Relaxed structures: MoSSe on PtS2

In the stack, the two sheets are strained by up to about 3% to share a cell.

The stack (Mo16Pt13S42Se16), relaxed in r2SCAN+rVV10:
87
Lattice="12.8372 0 0 6.4186 11.1174 0 0 0 23.1554" pbc="T T F"
S 7.408 0.286 7.019
S 3.95 1.141 7.018
S 13.332 1.995 7.02
S 9.876 2.851 7.018
S 6.419 3.707 7.019
S 2.963 4.561 7.019
S 12.343 5.415 7.018
S 8.885 6.272 7.018
S 5.431 7.126 7.017
S 14.813 7.981 7.018
S 11.354 8.837 7.018
S 7.898 9.692 7.019
S 17.282 10.548 7.019
Pt 0 0 8.249
Pt 9.383 0.856 8.248
Pt 5.926 1.712 8.245
Pt 2.469 2.565 8.249
Pt 11.85 3.42 8.25
Pt 8.393 4.277 8.246
Pt 4.938 5.13 8.246
Pt 14.318 5.985 8.245
Pt 10.86 6.841 8.244
Pt 7.404 7.697 8.247
Pt 16.788 8.551 8.247
Pt 13.331 9.407 8.243
Pt 9.873 10.263 8.247
S 1.975 0.574 9.476
S 11.357 1.424 9.478
S 7.903 2.282 9.475
S 4.447 3.138 9.476
S 13.822 3.989 9.475
S 10.363 4.847 9.474
S 6.911 5.701 9.477
S 16.294 6.551 9.473
S 12.833 7.41 9.464
S 9.377 8.271 9.471
S 5.926 9.12 9.476
S 15.311 9.974 9.468
S 11.853 10.837 9.467
Se 3.518 2.021 12.925
Se 6.723 2.021 12.928
Se 9.935 2.024 12.925
Se 13.148 2.023 12.923
Se 5.124 4.804 12.923
Se 8.334 4.801 12.923
Se 11.548 4.803 12.929
Se 14.756 4.807 12.928
Se 6.73 7.581 12.923
Se 9.943 7.576 12.932
Se 13.151 7.584 12.94
Se 16.357 7.589 12.93
Se 8.334 10.356 12.927
Se 11.54 10.356 12.938
Se 14.746 10.364 12.936
Se 17.959 10.363 12.925
Mo 0.31 0.17 14.63
Mo 3.517 0.169 14.635
Mo 6.726 0.171 14.638
Mo 9.937 0.172 14.633
Mo 1.915 2.95 14.631
Mo 5.122 2.95 14.631
Mo 8.332 2.949 14.631
Mo 11.543 2.949 14.631
Mo 3.521 5.731 14.633
Mo 6.729 5.728 14.63
Mo 9.939 5.726 14.634
Mo 13.149 5.728 14.636
Mo 5.125 8.51 14.632
Mo 8.334 8.506 14.633
Mo 11.543 8.506 14.64
Mo 14.753 8.51 14.639
S 3.518 2.023 16.164
S 6.728 2.025 16.166
S 9.938 2.024 16.164
S 13.147 2.022 16.164
S 5.124 4.803 16.164
S 8.332 4.801 16.164
S 11.542 4.8 16.166
S 14.753 4.801 16.166
S 6.729 7.581 16.163
S 9.937 7.579 16.167
S 13.148 7.581 16.17
S 16.359 7.582 16.167
S 8.331 10.36 16.165
S 11.541 10.361 16.169
S 14.752 10.363 16.169
S 17.961 10.361 16.164
